Relaxed point defects in Ru8Te13S3 (R3)

Each is one defect in a periodic cell, named by the atoms that it adds and removes. Nearby atoms may have rearranged, and its site needn't be the most stable one. Unless it was free, the lattice is the bulk crystal's, which may come from another functional.

One interstitial Ru atom (Ru33S12Te52, charge -1, atomic moments summing to 0.9 μB), relaxed in r2SCAN+rVV10:
97
Lattice="-8.9234 -5.152 7.2181 0 10.3039 7.2181 -8.9234 5.152 -7.2181" pbc="T T T"
Te -8.902 5.193 -3.178
Te -11.152 3.069 -2.274
Te -5.635 4.462 -2.315
Te -9.975 8.343 -2.309
Te -7.825 1.926 -1.339
Te -12.266 5.87 -1.295
Te -6.688 7.721 -1.335
Te -8.916 5.163 -0.318
Ru -17.831 0.014 0.017
Ru -8.903 -0.016 0.048
Ru -4.459 7.707 0.039
Ru -13.342 -0.045 0.092
Ru -4.416 -0.012 0.052
Ru -15.638 3.838 0.073
Ru -6.739 3.835 0.074
Ru -11.146 3.928 0.142
Ru -2.221 3.905 0.075
Ru -13.392 7.745 0.053
Ru -8.882 7.705 0.081
Ru -6.693 11.629 0.083
Te -13.369 2.556 0.431
Te -4.458 2.581 0.425
Te -8.953 10.313 0.376
Te -10.088 13.573 1.348
Te -15.592 -0.061 1.382
Te -6.666 -0.056 1.378
Te -9.977 1.964 1.391
Te -1.051 1.985 1.381
Te -14.56 5.802 1.4
Te -5.659 5.803 1.388
Te -11.136 7.679 1.431
Te -5.518 9.696 1.383
S -12.5 11.21 1.968
S -12.246 -0.664 2.235
S -3.344 -0.597 2.175
S -16.724 3.198 2.23
S -7.816 3.182 2.225
S -2.23 5.157 2.226
S -7.787 7.064 2.232
S -6.681 12.902 2.225
S -11.16 5.134 2.253
Te -8.814 10.322 3.118
Te -13.372 2.545 3.17
Te -4.46 2.578 3.17
Ru -8.912 5.092 3.488
Ru -8.828 12.916 3.535
Ru -11.156 1.202 3.574
Ru -2.234 1.249 3.571
Ru -15.646 1.326 3.574
Ru -6.727 1.324 3.572
Ru -13.339 5.127 3.587
Ru -4.412 5.167 3.567
Ru -6.695 8.938 3.566
Ru -15.581 8.955 3.585
Ru -11.128 11.317 3.649
Ru -11.169 8.771 3.703
Te -8.906 -0.013 4.048
Te -4.45 7.726 4.012
Te -13.373 7.637 4.096
Te -11.144 -2.513 4.899
Te -5.62 -0.643 4.928
Te -9.975 3.146 4.917
Te -15.62 5.195 4.912
Te -6.693 5.199 4.904
Te -1.145 7.059 4.873
Te -14.396 10.921 4.89
Te -5.527 10.917 4.903
Te -10.066 6.9 4.966
Te -7.768 -3.226 5.863
Te -12.277 0.624 5.876
Te -6.684 2.574 5.88
Te -12.263 4.466 5.885
Te -3.35 4.512 5.864
Te -16.711 8.372 5.88
Te -7.829 8.354 5.871
Te -11.144 10.158 5.937
Te -2.216 10.319 5.858
Te -4.496 7.762 6.804
Te -8.911 -0.018 6.872
Te -13.38 7.691 6.912
Ru -2.297 6.466 7.219
Ru -8.872 2.529 7.299
Ru -11.189 6.365 7.334
Ru -6.707 6.479 7.269
Te -8.916 5.121 7.672
Te -11.128 2.482 8.599
Te -5.595 4.524 8.578
Te -10.099 8.363 8.615
S -7.782 1.908 9.449
S -6.705 7.767 9.447
S -12.278 5.762 9.461
Te -8.895 5.138 10.405
Ru -4.477 7.79 10.612
Ru -8.917 -0.008 10.684
Ru -13.383 7.714 10.685
Ru -11.185 3.898 10.777
Ru -8.847 7.738 10.788

One interstitial Te atom (Ru32S12Te53, charge +2), loosely relaxed in r2SCAN+rVV10:
97
Lattice="-8.9234 -5.152 7.2181 0 10.3039 7.2181 -8.9234 5.152 -7.2181" pbc="T T T"
Ru -11.099 6.361 -3.643
Te -8.865 5.138 -3.151
Te -5.591 4.476 -2.285
Te -9.921 8.325 -2.307
Te -11.003 2.635 -2.202
Te -7.744 1.922 -1.347
Te -12.212 5.751 -1.348
Te -6.634 7.733 -1.333
Te -8.863 5.14 -0.334
Ru -17.785 0.005 0.028
Ru -8.908 0.036 0.032
Ru -13.314 7.655 0.021
Ru -11.096 11.579 0.007
Ru -13.307 -0.044 0.111
Ru -4.374 -0.048 0.107
Ru -15.615 3.817 0.076
Ru -6.689 3.822 0.098
Ru -11.082 3.898 0.112
Ru -2.193 3.908 0.102
Ru -8.823 7.682 0.088
Ru -4.414 7.714 0.058
Te -8.852 10.284 0.432
Te -13.335 2.565 0.459
Te -4.411 2.574 0.474
Te -6.627 0.109 1.347
Te -15.559 -0.088 1.406
Te -9.936 1.994 1.419
Te -0.988 1.985 1.396
Te -14.527 5.777 1.4
Te -5.621 5.809 1.409
Te -11.061 7.57 1.412
Te -5.456 9.714 1.398
Te -10.025 13.563 1.378
S -16.697 3.178 2.233
S -7.788 3.197 2.248
S -2.191 5.159 2.243
S -7.719 7.066 2.236
S -6.656 12.894 2.237
S -3.211 -0.662 2.268
S -12.272 -0.632 2.269
S -11.105 5.142 2.258
Te -12.074 10.866 2.266
Te -13.349 2.568 3.179
Te -4.407 2.559 3.194
Te -8.83 10.276 3.171
Ru -8.864 5.118 3.502
Ru -13.142 12.915 3.533
Ru -8.986 -2.531 3.58
Ru -11.128 1.238 3.598
Ru -15.615 1.311 3.587
Ru -6.701 1.31 3.589
Ru -13.283 5.154 3.589
Ru -4.365 5.157 3.595
Ru -15.589 8.92 3.599
Ru -6.631 8.942 3.576
Ru -11.08 8.951 3.629
Ru -8.795 12.885 3.581
Te -4.407 7.71 4.035
Te -8.92 0.01 4.095
Te -13.321 7.694 4.078
Te -5.575 -0.681 4.913
Te -9.942 3.177 4.936
Te -15.565 5.195 4.915
Te -6.639 5.176 4.916
Te -1.084 7.05 4.867
Te -5.476 10.907 4.927
Te -11.183 -2.524 4.971
Te -10.02 6.977 4.96
Te -14.373 10.85 5.017
Te -7.756 -3.224 5.83
Te -7.791 8.388 5.83
Te -12.248 0.633 5.894
Te -6.634 2.551 5.89
Te -12.216 4.473 5.887
Te -3.256 4.468 5.871
Te -16.691 8.351 5.89
Te -11.106 10.286 5.889
Te -2.178 10.3 5.887
Te -4.387 7.734 6.825
Te -8.88 -0.018 6.895
Te -13.348 7.708 6.883
Ru -8.822 2.533 7.316
Ru -11.166 6.392 7.318
Ru -15.563 6.477 7.305
Ru -6.677 6.534 7.334
Te -8.9 5.123 7.687
Te -11.086 2.471 8.619
Te -5.526 4.365 8.574
Te -10.263 8.44 8.622
S -7.455 8.045 9.089
S -7.73 1.889 9.461
S -12.26 5.755 9.464
S -5.883 6.964 9.593
Te -8.899 5.136 10.419
Ru -8.86 -0.016 10.681
Ru -13.372 7.727 10.717
Ru -11.155 3.885 10.792

One interstitial Te atom (Ru32S12Te53, charge +4, atomic moments summing to 1.7 μB), loosely relaxed in r2SCAN+rVV10:
97
Lattice="-8.9234 -5.152 7.2181 0 10.3039 7.2181 -8.9234 5.152 -7.2181" pbc="T T T"
Ru -6.761 6.495 -3.645
Te -8.948 5.187 -3.182
Te -5.66 4.506 -2.293
Te -9.984 8.395 -2.275
Te -10.98 2.653 -2.224
Te -7.789 1.935 -1.324
Te -12.247 5.845 -1.345
Te -6.704 7.754 -1.335
Te -8.936 5.177 -0.361
Ru -17.836 0.042 0.024
Ru -8.961 0.038 0.037
Ru -13.355 -0.033 0.114
Ru -11.174 3.935 0.055
Ru -6.773 3.868 0.09
Ru -2.263 3.95 0.092
Ru -13.401 7.742 0.054
Ru -8.891 7.706 0.092
Ru -4.485 7.741 0.05
Ru -11.161 11.548 0.135
Ru -6.686 11.647 0.097
Ru -4.435 0.06 0.15
Te -13.414 2.601 0.444
Te -4.495 2.652 0.468
Te -8.884 10.272 0.461
Te -9.789 13.484 1.253
Te -15.6 -0.057 1.418
Te -6.733 0.051 1.388
Te -10.011 2.017 1.396
Te -1.037 2.066 1.388
Te -14.612 5.845 1.42
Te -5.689 5.856 1.42
Te -11.13 7.586 1.401
Te -5.506 9.722 1.419
S -3.284 -0.245 2.191
S -7.88 3.251 2.237
S -11.176 5.162 2.241
S -7.791 7.082 2.244
S -12.002 10.652 2.177
S -6.645 12.908 2.239
S -12.295 -0.631 2.273
S -16.773 3.231 2.254
S -2.263 5.208 2.252
Ru -11.855 12.925 2.594
Te -13.421 2.595 3.169
Te -4.513 2.667 3.19
Te -8.886 10.275 3.19
Ru -8.938 5.15 3.489
Ru -11.212 1.256 3.568
Ru -2.262 1.327 3.553
Ru -6.818 1.401 3.584
Ru -13.353 5.17 3.576
Ru -4.434 5.224 3.612
Ru -11.172 8.993 3.573
Ru -6.694 8.969 3.606
Ru -2.306 9.06 3.609
Ru -8.841 12.876 3.562
Te -9.005 0.027 4.062
Te -13.378 7.696 4.065
Te -4.473 7.753 4.123
Te -10.024 3.202 4.927
Te -15.626 5.215 4.923
Te -6.715 5.264 4.917
Te -10.086 7.026 4.949
Te -1.195 7.061 4.905
Te -5.535 10.936 4.918
Te -11.219 -2.497 4.95
Te -5.808 -0.349 5.124
Te -14.609 10.639 5.147
Te -11.171 10.287 5.85
Te -7.864 -3.173 5.858
Te -12.325 0.665 5.878
Te -6.736 2.682 5.917
Te -12.283 4.498 5.883
Te -3.355 4.518 5.892
Te -16.767 8.33 5.863
Te -7.845 8.392 5.877
Te -2.254 10.341 5.9
Te -8.979 0.038 6.883
Te -13.389 7.713 6.886
Te -4.452 7.768 6.986
Ru -6.787 -1.275 7.308
Ru -8.911 2.569 7.32
Ru -11.219 6.415 7.316
Ru -6.747 6.52 7.336
Te -8.967 5.146 7.676
Te -11.173 2.502 8.636
Te -5.536 4.581 8.636
Te -10.237 8.442 8.605
S -7.235 7.768 9.216
S -7.809 1.934 9.454
S -12.311 5.781 9.471
Te -8.977 5.138 10.401
Ru -8.936 0.031 10.71
Ru -13.42 7.748 10.707
Te -5.206 7.732 10.69
Ru -6.728 3.78 10.798
Ru -8.972 7.76 10.773

One interstitial Te atom (Ru32S12Te53, charge +6), loosely relaxed in r2SCAN+rVV10:
97
Lattice="-8.9234 -5.152 7.2181 0 10.3039 7.2181 -8.9234 5.152 -7.2181" pbc="T T T"
Ru -8.909 5.129 -7.162
Ru -11.117 6.437 -3.644
Te -8.884 5.181 -3.152
Te -5.599 4.475 -2.296
Te -9.937 8.369 -2.27
Te -10.812 2.613 -2.091
Te -7.73 1.934 -1.368
Te -12.227 5.802 -1.363
Te -6.653 7.725 -1.332
Te -8.889 5.156 -0.337
Ru -8.952 -0.003 0.013
Ru -13.379 7.684 0.04
Ru -15.65 3.806 0.056
Ru -6.721 3.843 0.102
Ru -11.137 3.902 0.085
Ru -2.198 3.909 0.081
Ru -8.85 7.686 0.092
Ru -4.439 7.702 0.056
Ru -11.181 11.508 0.139
Ru -6.67 11.608 0.1
Ru -4.406 0.033 0.16
Te -13.376 2.529 0.446
Te -4.422 2.646 0.456
Te -8.873 10.268 0.457
Te -6.778 0.275 1.205
Te -15.584 -0.127 1.432
Te -9.987 1.978 1.411
Te -0.977 2.033 1.401
Te -14.569 5.775 1.403
Te -5.648 5.831 1.426
Te -11.091 7.53 1.38
Te -5.477 9.689 1.417
Te -10.101 13.531 1.413
S -12.008 10.49 2.035
S -3.21 -0.253 2.188
S -16.712 3.191 2.241
S -7.835 3.235 2.227
S -2.209 5.171 2.239
S -7.749 7.07 2.241
S -6.668 12.873 2.235
S -12.244 -0.692 2.259
S -11.12 5.118 2.259
Ru -5.315 -1.207 2.598
Te -13.362 2.537 3.172
Te -4.428 2.645 3.184
Te -8.857 10.268 3.178
Ru -6.69 1.339 3.52
Ru -8.905 5.105 3.479
Ru -11.137 8.967 3.549
Te -13.029 12.282 3.497
Ru -11.146 1.2 3.571
Ru -15.629 1.309 3.58
Ru -13.298 5.114 3.563
Ru -4.398 5.188 3.617
Ru -15.629 8.852 3.583
Ru -6.666 8.932 3.61
Ru -2.288 9.004 3.621
Ru -8.827 12.895 3.574
Te -8.918 -0.037 4.026
Te -13.341 7.639 4.061
Te -4.457 7.712 4.122
Te -11.17 -2.532 4.936
Te -9.976 3.152 4.922
Te -15.585 5.176 4.92
Te -6.689 5.208 4.911
Te -10.053 6.981 4.944
Te -1.181 7.001 4.915
Te -5.489 10.899 4.899
Te -5.724 -0.497 5.028
Te -14.625 10.573 5.146
Te -7.84 -3.231 5.888
Te -12.267 0.629 5.884
Te -6.679 2.603 5.89
Te -12.24 4.444 5.876
Te -3.318 4.471 5.881
Te -16.791 8.274 5.917
Te -7.808 8.336 5.887
Te -11.156 10.215 5.862
Te -2.215 10.298 5.894
Te -8.912 -0.019 6.851
Te -13.365 7.649 6.884
Te -4.471 7.73 6.984
Ru -8.862 2.504 7.296
Ru -11.184 6.362 7.311
Ru -13.332 10.208 7.31
Ru -6.73 6.466 7.432
Te -8.944 5.082 7.69
Te -11.127 2.454 8.638
Te -5.558 4.444 8.616
Te -10.189 8.374 8.597
S -7.07 7.629 9.393
S -7.775 1.853 9.452
S -12.282 5.735 9.469
Te -8.958 5.055 10.407
Ru -8.891 -0.011 10.698
Ru -13.379 7.706 10.708
Ru -8.873 7.674 10.747

One interstitial Te atom (Ru32S12Te53, charge +5, atomic moments summing to 0.9 μB), loosely relaxed in r2SCAN+rVV10:
97
Lattice="-8.9234 -5.152 7.2181 0 10.3039 7.2181 -8.9234 5.152 -7.2181" pbc="T T T"
Ru -8.908 5.135 -7.163
Ru -11.109 6.442 -3.641
Te -8.881 5.181 -3.149
Te -5.6 4.474 -2.297
Te -9.939 8.369 -2.264
Te -10.813 2.618 -2.087
Te -7.727 1.928 -1.362
Te -12.225 5.803 -1.363
Te -6.654 7.725 -1.334
Te -8.886 5.162 -0.331
Ru -8.949 -0.009 0.017
Ru -13.376 7.688 0.042
Ru -4.405 0.026 0.143
Ru -15.653 3.814 0.062
Ru -6.721 3.845 0.099
Ru -11.129 3.905 0.095
Ru -2.203 3.906 0.084
Ru -8.845 7.694 0.098
Ru -4.439 7.703 0.05
Ru -11.186 11.513 0.134
Ru -6.67 11.611 0.101
Te -13.379 2.538 0.442
Te -4.428 2.637 0.454
Te -8.877 10.277 0.458
Te -6.772 0.227 1.223
Te -15.584 -0.122 1.424
Te -9.982 1.976 1.414
Te -0.978 2.031 1.401
Te -14.57 5.783 1.4
Te -5.646 5.831 1.421
Te -11.092 7.533 1.382
Te -5.479 9.687 1.417
Te -10.106 13.535 1.417
S -12.018 10.495 2.031
S -3.218 -0.242 2.187
S -16.712 3.193 2.242
S -7.829 3.229 2.228
S -2.21 5.169 2.241
S -7.749 7.064 2.247
S -6.673 12.876 2.237
S -12.241 -0.692 2.253
S -11.125 5.119 2.26
Ru -5.273 -1.194 2.632
Te -13.36 2.535 3.168
Te -4.427 2.639 3.183
Te -8.857 10.268 3.18
Ru -6.688 1.338 3.524
Ru -8.905 5.103 3.482
Ru -11.139 8.969 3.549
Te -13.03 12.279 3.5
Ru -11.145 1.202 3.572
Ru -15.628 1.308 3.579
Ru -13.305 5.113 3.562
Ru -4.401 5.181 3.61
Ru -15.631 8.851 3.581
Ru -6.668 8.931 3.608
Ru -2.284 9.004 3.61
Ru -8.824 12.895 3.578
Te -8.919 -0.043 4.026
Te -13.344 7.641 4.06
Te -4.454 7.71 4.118
Te -11.178 -2.534 4.937
Te -9.976 3.15 4.924
Te -15.587 5.179 4.924
Te -6.685 5.202 4.912
Te -10.055 6.985 4.941
Te -1.18 7.008 4.915
Te -5.491 10.893 4.9
Te -5.72 -0.498 5.037
Te -14.624 10.58 5.134
Te -7.842 -3.223 5.873
Te -12.266 0.625 5.883
Te -6.677 2.597 5.888
Te -12.241 4.449 5.873
Te -3.322 4.474 5.88
Te -16.789 8.28 5.917
Te -7.811 8.329 5.89
Te -11.153 10.221 5.862
Te -2.215 10.296 5.888
Te -8.918 -0.017 6.853
Te -13.367 7.66 6.883
Te -4.48 7.727 6.972
Ru -8.861 2.507 7.298
Ru -11.19 6.368 7.306
Ru -13.33 10.217 7.309
Ru -6.729 6.444 7.377
Te -8.946 5.089 7.683
Te -11.126 2.453 8.631
Te -5.572 4.452 8.609
Te -10.174 8.37 8.606
S -7.036 7.586 9.423
S -7.778 1.856 9.452
S -12.282 5.738 9.465
Te -8.954 5.062 10.405
Ru -8.895 -0.01 10.701
Ru -13.383 7.703 10.708
Ru -8.907 7.677 10.77

One interstitial Te atom (Ru32S12Te53, charge +3, atomic moments summing to 0.9 μB), loosely relaxed in r2SCAN+rVV10:
97
Lattice="-8.9234 -5.152 7.2181 0 10.3039 7.2181 -8.9234 5.152 -7.2181" pbc="T T T"
Ru -8.918 5.185 -7.174
Te -8.921 5.18 -3.176
Te -10.99 2.663 -2.357
Te -5.651 4.503 -2.29
Te -9.977 8.388 -2.277
Te -7.765 1.944 -1.301
Te -12.233 5.848 -1.345
Te -6.695 7.755 -1.335
Te -8.93 5.173 -0.36
Ru -8.967 0.049 0.035
Ru -11.169 3.936 0.032
Ru -13.402 7.737 0.047
Ru -13.35 -0.034 0.11
Ru -6.757 3.876 0.107
Ru -2.262 3.945 0.103
Ru -8.884 7.705 0.091
Ru -4.478 7.745 0.053
Ru -11.156 11.533 0.133
Ru -6.678 11.644 0.094
Ru -4.451 0.071 0.151
Te -13.405 2.602 0.425
Te -4.492 2.653 0.478
Te -8.876 10.271 0.46
Te -9.762 13.439 1.323
Te -15.593 -0.066 1.421
Te -6.745 0.059 1.384
Te -10.016 2.024 1.387
Te -1.042 2.05 1.395
Te -14.609 5.841 1.414
Te -5.682 5.864 1.424
Te -11.128 7.592 1.393
Te -5.505 9.722 1.423
S -3.355 -0.221 2.202
S -7.874 3.258 2.238
S -11.172 5.16 2.227
S -7.788 7.089 2.244
S -12.048 10.65 2.15
S -12.289 -0.623 2.271
S -16.767 3.223 2.256
S -2.26 5.208 2.259
S -6.612 12.899 2.258
Ru -12.024 12.97 2.41
Te -13.413 2.597 3.157
Te -4.512 2.668 3.207
Te -8.872 10.291 3.196
Ru -8.936 5.154 3.483
Ru -15.67 1.349 3.573
Ru -11.206 1.258 3.568
Ru -2.26 1.311 3.561
Ru -6.822 1.401 3.588
Ru -13.351 5.172 3.569
Ru -4.433 5.226 3.616
Ru -11.178 9.008 3.566
Ru -6.692 8.965 3.61
Ru -2.304 9.057 3.617
Ru -8.719 12.874 3.608
Te -9.005 0.024 4.065
Te -13.376 7.698 4.062
Te -4.468 7.753 4.13
Te -10.02 3.205 4.923
Te -15.623 5.219 4.924
Te -6.717 5.269 4.919
Te -10.091 7.036 4.942
Te -1.193 7.057 4.916
Te -5.521 10.933 4.924
Te -11.218 -2.51 4.967
Te -5.801 -0.353 5.121
Te -14.613 10.63 5.158
Te -11.17 10.325 5.829
Te -7.878 -3.182 5.869
Te -12.318 0.666 5.881
Te -6.738 2.68 5.915
Te -12.283 4.5 5.88
Te -3.353 4.518 5.891
Te -16.772 8.333 5.881
Te -7.848 8.399 5.878
Te -2.25 10.322 5.927
Te -8.979 0.033 6.889
Te -13.385 7.714 6.887
Te -4.459 7.76 7.031
Ru -6.787 -1.276 7.306
Ru -8.912 2.567 7.322
Ru -11.219 6.416 7.314
Ru -6.76 6.514 7.33
Te -8.972 5.145 7.677
Te -11.17 2.505 8.643
Te -5.545 4.569 8.628
Te -10.24 8.446 8.602
S -7.253 7.765 9.21
S -7.811 1.935 9.458
S -12.304 5.782 9.476
Te -8.981 5.136 10.41
Ru -8.935 0.032 10.71
Ru -13.403 7.746 10.709
Te -5.27 7.71 10.711
Ru -6.733 3.772 10.8
Ru -8.991 7.758 10.782

One interstitial Te atom (Ru32S12Te53, charge +7, atomic moments summing to 0.9 μB), loosely relaxed in r2SCAN+rVV10:
97
Lattice="-8.9234 -5.152 7.2181 0 10.3039 7.2181 -8.9234 5.152 -7.2181" pbc="T T T"
Ru -8.915 5.124 -7.162
Ru -11.121 6.426 -3.648
Te -8.883 5.18 -3.151
Te -5.601 4.476 -2.296
Te -9.936 8.364 -2.271
Te -10.805 2.618 -2.082
Te -7.73 1.936 -1.369
Te -12.23 5.8 -1.363
Te -6.654 7.725 -1.334
Te -8.888 5.159 -0.334
Ru -8.953 -0.003 0.012
Ru -13.378 7.68 0.034
Ru -15.65 3.802 0.052
Ru -6.723 3.842 0.104
Ru -11.135 3.903 0.089
Ru -2.197 3.913 0.082
Ru -8.848 7.688 0.098
Ru -4.44 7.705 0.053
Ru -11.183 11.498 0.145
Ru -6.67 11.609 0.101
Ru -4.401 0.039 0.178
Te -13.376 2.53 0.446
Te -4.421 2.654 0.458
Te -8.867 10.268 0.457
Te -6.79 0.278 1.201
Te -15.584 -0.129 1.432
Te -9.987 1.98 1.413
Te -0.976 2.034 1.398
Te -14.572 5.773 1.401
Te -5.651 5.835 1.422
Te -11.092 7.526 1.378
Te -5.475 9.689 1.416
Te -10.094 13.522 1.41
S -11.999 10.49 2.03
S -3.193 -0.267 2.181
S -16.712 3.19 2.24
S -7.833 3.238 2.227
S -2.206 5.171 2.238
S -7.747 7.07 2.245
S -6.67 12.874 2.236
S -12.246 -0.689 2.26
S -11.122 5.118 2.264
Ru -5.307 -1.224 2.564
Te -13.364 2.537 3.171
Te -4.424 2.646 3.183
Te -8.853 10.271 3.179
Ru -6.685 1.329 3.513
Ru -8.903 5.108 3.481
Ru -11.143 8.985 3.544
Te -13.035 12.28 3.541
Ru -11.148 1.203 3.569
Ru -15.631 1.309 3.578
Ru -13.294 5.113 3.56
Ru -4.401 5.193 3.617
Ru -15.631 8.848 3.583
Ru -6.662 8.934 3.614
Ru -2.289 9.008 3.617
Ru -8.829 12.894 3.574
Te -8.923 -0.039 4.028
Te -13.343 7.638 4.062
Te -4.457 7.715 4.109
Te -11.178 -2.526 4.937
Te -9.977 3.153 4.922
Te -15.582 5.175 4.92
Te -6.686 5.209 4.914
Te -10.056 6.983 4.94
Te -1.18 6.997 4.908
Te -5.487 10.905 4.9
Te -5.722 -0.504 5.018
Te -14.636 10.563 5.156
Te -7.846 -3.235 5.894
Te -12.268 0.63 5.882
Te -6.679 2.602 5.887
Te -12.24 4.446 5.875
Te -3.317 4.465 5.876
Te -16.794 8.269 5.917
Te -7.813 8.336 5.886
Te -11.157 10.217 5.869
Te -2.218 10.305 5.891
Te -8.91 -0.018 6.852
Te -13.368 7.652 6.885
Te -4.452 7.734 6.967
Ru -8.858 2.507 7.293
Ru -11.185 6.367 7.307
Ru -13.333 10.209 7.311
Ru -6.723 6.487 7.459
Te -8.944 5.085 7.685
Te -11.128 2.453 8.634
Te -5.553 4.442 8.619
Te -10.195 8.376 8.599
S -7.775 1.849 9.449
S -7.082 7.623 9.411
S -12.281 5.735 9.466
Te -8.957 5.052 10.406
Ru -8.891 -0.016 10.698
Ru -13.38 7.709 10.704
Ru -8.875 7.671 10.75

One interstitial S atom (Ru32S13Te52, charge +2), loosely relaxed in r2SCAN+rVV10:
97
Lattice="-8.9234 -5.152 7.2181 0 10.3039 7.2181 -8.9234 5.152 -7.2181" pbc="T T T"
Ru -6.749 6.448 -3.649
Te -8.927 5.136 -3.171
Te -5.634 4.454 -2.317
Te -9.983 8.307 -2.307
Te -11.131 2.683 -2.242
Te -12.286 5.758 -1.357
Te -7.799 1.895 -1.348
Te -6.692 7.708 -1.345
Te -8.925 5.109 -0.359
Ru -17.826 0.009 0.013
Ru -13.422 7.646 0.016
Ru -4.472 7.695 0.043
Ru -4.415 -0.041 0.093
Ru -15.687 3.828 0.096
Ru -6.748 3.812 0.067
Ru -11.155 3.875 0.089
Ru -2.243 3.893 0.075
Ru -8.882 7.655 0.074
Ru -11.224 11.483 0.088
Ru -6.691 11.617 0.08
Te -13.4 2.55 0.44
Te -4.474 2.563 0.43
Te -8.898 10.255 0.44
Te -15.582 -0.092 1.382
Te -6.706 -0.083 1.381
Te -9.987 1.952 1.388
Te -1.044 1.993 1.383
Te -14.609 5.776 1.409
Te -5.681 5.793 1.389
Te -11.109 7.435 1.378
Te -5.506 9.694 1.393
Te -9.968 13.592 1.362
S -12.137 10.109 1.914
S -12.252 -0.673 2.212
S -3.346 -0.51 2.222
S -16.763 3.171 2.239
S -7.845 3.167 2.224
S -2.255 5.148 2.226
S -7.777 7.037 2.227
S -6.682 12.88 2.229
S -11.164 5.072 2.251
S -12.017 12.04 2.304
Te -13.397 2.535 3.161
Te -4.489 2.561 3.154
Te -8.909 10.257 3.179
Ru -4.589 -2.372 3.469
Ru -2.259 1.217 3.549
Ru -8.93 5.089 3.485
Ru -11.177 1.202 3.569
Ru -6.774 1.325 3.57
Ru -13.352 5.121 3.582
Ru -4.423 5.152 3.567
Ru -15.621 8.931 3.57
Ru -11.157 8.878 3.556
Ru -6.694 8.93 3.571
Ru -2.28 9.018 3.584
Ru -8.85 12.876 3.568
Te -4.464 7.699 4.038
Te -8.948 -0.018 4.056
Te -13.388 7.652 4.079
Te -11.166 -2.53 4.901
Te -10.003 3.148 4.921
Te -15.625 5.172 4.916
Te -6.702 5.18 4.912
Te -1.153 7.036 4.894
Te -14.443 10.927 4.863
Te -5.53 10.898 4.903
Te -5.709 -0.605 5
Te -10.063 6.963 4.954
Te -3.363 4.427 5.819
Te -11.169 10.293 5.811
Te -7.79 -3.233 5.85
Te -12.302 0.612 5.869
Te -6.722 2.561 5.864
Te -12.269 4.456 5.88
Te -16.73 8.35 5.877
Te -7.822 8.339 5.875
Te -2.231 10.315 5.873
Te -4.49 7.714 6.835
Te -8.947 -0.022 6.871
Te -13.382 7.703 6.875
Ru -8.945 10.282 7.228
Ru -8.892 2.521 7.307
Ru -11.206 6.379 7.308
Ru -6.684 6.462 7.312
Ru -13.342 10.259 7.267
Te -8.942 5.119 7.677
Te -11.146 2.457 8.615
Te -5.673 4.436 8.554
Te -10.142 8.383 8.601
S -12.293 5.747 9.45
S -7.802 1.881 9.455
S -6.742 7.792 9.468
Te -8.932 5.136 10.397
Ru -8.935 -0.034 10.702
Ru -13.395 7.702 10.682
Ru -8.88 7.74 10.784

One interstitial S atom (Ru32S13Te52, charge +4), loosely relaxed in r2SCAN+rVV10:
97
Lattice="-8.9234 -5.152 7.2181 0 10.3039 7.2181 -8.9234 5.152 -7.2181" pbc="T T T"
Ru -8.932 5.171 -7.149
Te -8.896 5.119 -3.146
Te -11.146 2.627 -2.314
Te -5.58 4.378 -2.252
Te -10.002 8.373 -2.295
Te -6.689 7.727 -1.35
Te -7.792 1.903 -1.346
Te -12.272 5.81 -1.322
Te -8.904 5.157 -0.347
Ru -8.922 -0.008 0.039
Ru -2.255 3.911 0.041
Ru -4.466 7.726 0.021
Ru -13.34 -0.034 0.072
Ru -4.414 -0.027 0.085
Ru -6.731 3.827 0.089
Ru -11.137 3.928 0.067
Ru -13.386 7.738 0.05
Ru -8.879 7.702 0.065
Ru -11.217 11.579 0.1
Ru -6.694 11.63 0.074
Ru -15.673 3.824 0.162
Te -13.281 2.548 0.421
Te -8.931 10.303 0.446
Te -4.486 2.567 0.457
Te -1.25 1.882 1.333
Te -15.559 -0.259 1.386
Te -6.665 -0.098 1.383
Te -9.937 2.002 1.385
Te -5.675 5.828 1.4
Te -14.568 5.878 1.42
Te -11.127 7.651 1.397
Te -5.517 9.71 1.382
Te -10.136 13.541 1.413
S -15.96 2.636 2.073
S -12.221 -0.672 2.217
S -3.331 -0.667 2.239
S -7.814 3.202 2.231
S -11.142 5.188 2.225
S -7.785 7.078 2.223
S -12.298 10.925 2.248
S -6.689 12.819 2.241
S -2.331 5.263 2.27
Te -13.242 2.571 3.192
Te -4.465 2.594 3.183
Te -8.933 10.291 3.165
Ru -8.919 5.158 3.463
Ru -15.544 1.18 3.594
Ru -11.117 1.217 3.573
Ru -2.231 1.248 3.553
Ru -6.719 1.314 3.577
Ru -13.329 5.165 3.569
Ru -4.419 5.188 3.582
Ru -6.712 8.95 3.565
Ru -11.21 9.048 3.572
Ru -2.297 9.074 3.582
Ru -8.872 12.883 3.576
Te -8.884 -0.01 3.96
Te -13.392 7.732 4.056
Te -4.482 7.738 4.066
Te -11.158 -2.516 4.891
Te -5.597 -0.667 4.892
Te -9.97 3.206 4.906
Te -15.625 5.209 4.898
Te -6.705 5.224 4.915
Te -10.091 7.055 4.901
Te -14.447 10.916 4.916
Te -5.53 10.897 4.913
Te -1.234 7.15 5.005
Te -7.805 -3.234 5.85
Te -12.29 0.649 5.862
Te -6.682 2.613 5.873
Te -12.252 4.495 5.874
Te -3.354 4.513 5.887
Te -16.746 8.366 5.879
Te -7.832 8.364 5.869
Te -11.14 10.313 5.871
Te -2.238 10.334 5.87
Te -8.993 0.081 6.723
Te -13.378 7.709 6.857
Te -4.478 7.731 6.877
Ru -8.877 2.557 7.3
Ru -11.201 6.409 7.29
Ru -6.7 6.494 7.301
Te -8.928 5.162 7.66
Te -11.156 2.522 8.609
Te -5.515 4.588 8.621
Te -10.128 8.387 8.595
S -8.521 -1.202 9.153
S -12.295 5.759 9.444
S -6.706 7.748 9.444
S -7.807 2.02 9.473
Te -8.941 5.16 10.384
Ru -9.019 0.172 10.72
Ru -13.381 7.684 10.687
Ru -4.467 7.723 10.703
Ru -6.721 3.82 10.797
Ru -8.871 7.754 10.784
